Relaxed structures: As2SSe2

In As2SSe2, one Se atom in 12 (3-fold site) was replaced by Sb or I. All runs used one cell of 30 atoms, in which the atoms and the lattice relaxed.

Sb substituting for Se (3-fold site) in As2SSe2 (C2/m), 1 in 12, relaxed in r2SCAN+D3(BJ):
30
Lattice="6.9127 -5.4955 -0.0004 -6.9127 -5.4955 0.0004 0.9745 0 -9.4102" pbc="T T T"
S 5.831 -5.496 -9.055
S -1.052 -7.35 -8.982
S -1.052 -3.641 -8.982
As 3.623 -5.496 -8.371
As -3.145 -7.304 -8.069
As -3.145 -3.688 -8.069
Se 1.021 -9.154 -6.775
Se 1.04 -5.496 -6.841
Se 1.021 -1.837 -6.775
Se 4.321 -7.317 -6.326
Se 4.321 -3.675 -6.326
Sb -2.455 -5.496 -6.138
As 2.038 -7.321 -5.47
As 2.038 -3.67 -5.47
As -5.045 -5.496 -5.336
As -1.09 -7.34 -3.974
As -1.09 -3.652 -3.974
As 5.982 -5.496 -3.924
Se 3.64 -5.496 -3.168
Se -3.376 -7.335 -3.112
Se -3.376 -3.656 -3.112
Se -0.063 -5.496 -2.7
Se -0.057 -9.169 -2.542
Se -0.057 -1.822 -2.542
As 4.164 -7.312 -1.279
As 4.164 -3.679 -1.279
As -2.738 -5.496 -1.169
S 2.005 -7.251 -0.512
S 2.005 -3.741 -0.512
S -4.854 -5.496 -0.37

Sb substituting for Se (3-fold site) in As2SSe2 (C2/m), 1 in 12, relaxed in rVV10:
30
Lattice="6.6968 -5.7082 -0.1336 -6.6968 -5.7082 0.1336 1.1254 0 -9.6357" pbc="T T T"
S 5.926 -5.708 -9.443
S -0.74 -7.647 -9.237
S -0.74 -3.769 -9.237
As 3.674 -5.708 -8.624
As -2.846 -7.582 -8.19
As -2.846 -3.834 -8.19
Se 1.107 -5.708 -7.056
Se 1.083 -9.52 -6.998
Se 1.083 -1.896 -6.998
Se 4.447 -7.621 -6.478
Se 4.447 -3.795 -6.478
Sb -2.078 -5.708 -6.262
As 2.1 -7.618 -5.622
As 2.1 -3.798 -5.622
As -4.757 -5.708 -5.405
As 5.838 -5.708 -4.129
As -0.99 -7.609 -3.996
As -0.99 -3.807 -3.996
Se 3.428 -5.708 -3.364
Se -3.358 -7.598 -3.149
Se -3.358 -3.818 -3.149
Se 0.029 -5.708 -2.655
Se 0.023 -9.543 -2.551
Se 0.023 -1.873 -2.551
As 4.03 -7.586 -1.396
As 4.03 -3.83 -1.396
As -2.667 -5.708 -1.172
S 1.838 -7.503 -0.49
S 1.838 -3.913 -0.49
S -4.795 -5.708 -0.212

I substituting for Se (3-fold site) in As2SSe2 (C2/m), 1 in 12, spin-polarized, relaxed in r2SCAN+D3(BJ):
30
Lattice="7.0341 -5.4889 0.0415 -7.0341 -5.4889 -0.0415 0.9312 0 -9.6336" pbc="T T T"
S -1.169 -7.258 -9.269
S -1.169 -3.719 -9.269
S 5.881 -5.489 -9.144
As -3.345 -7.348 -8.611
As -3.345 -3.63 -8.611
As 3.842 -5.489 -8.215
Se 0.925 -9.116 -6.877
Se 0.925 -1.861 -6.877
Se 1.063 -5.489 -6.848
Se 4.355 -7.308 -6.515
Se 4.355 -3.67 -6.515
I -2.521 -5.489 -6.215
As 2.093 -7.331 -5.578
As 2.093 -3.647 -5.578
As -5.574 -5.489 -5.438
As 6.161 -5.489 -4.066
As -1.093 -7.341 -4.033
As -1.093 -3.637 -4.033
Se -3.366 -7.381 -3.189
Se -3.366 -3.597 -3.189
Se 3.462 -5.489 -2.992
Se -0.065 -9.187 -2.671
Se -0.088 -5.489 -2.715
Se -0.065 -1.791 -2.671
As 4.215 -7.26 -1.367
As 4.215 -3.717 -1.367
As -2.666 -5.489 -1.229
S -4.889 -5.489 -0.551
S 2.099 -7.437 -0.436
S 2.099 -3.54 -0.436

I substituting for Se (3-fold site) in As2SSe2 (C2/m), 1 in 12, spin-polarized, relaxed in rVV10:
30
Lattice="6.8949 -5.6658 -0.0661 -6.8949 -5.6658 0.0661 1.0605 0 -9.6936" pbc="T T T"
S -0.923 -7.484 -9.346
S 6.013 -5.666 -9.33
S -0.923 -3.848 -9.346
As -3.172 -7.576 -8.577
As -3.172 -3.755 -8.577
As 3.954 -5.666 -8.282
Se 1.013 -9.417 -7.011
Se 1.161 -5.666 -6.992
Se 1.013 -1.915 -7.011
Se 4.501 -7.544 -6.529
Se 4.501 -3.788 -6.529
I -2.264 -5.666 -6.253
As 2.153 -7.557 -5.625
As 2.153 -3.774 -5.625
As -5.328 -5.666 -5.425
As 6.041 -5.666 -4.226
As -0.986 -7.583 -3.998
As -0.986 -3.748 -3.998
Se -3.353 -7.621 -3.229
Se -3.353 -3.711 -3.229
Se 3.314 -5.666 -3.121
Se 0.001 -9.509 -2.643
Se 0.001 -1.822 -2.643
Se -0.052 -5.666 -2.537
As 4.111 -7.498 -1.455
As 4.111 -3.833 -1.455
As -2.601 -5.666 -1.192
S 1.957 -7.666 -0.43
S -4.935 -5.666 -0.36
S 1.957 -3.665 -0.43
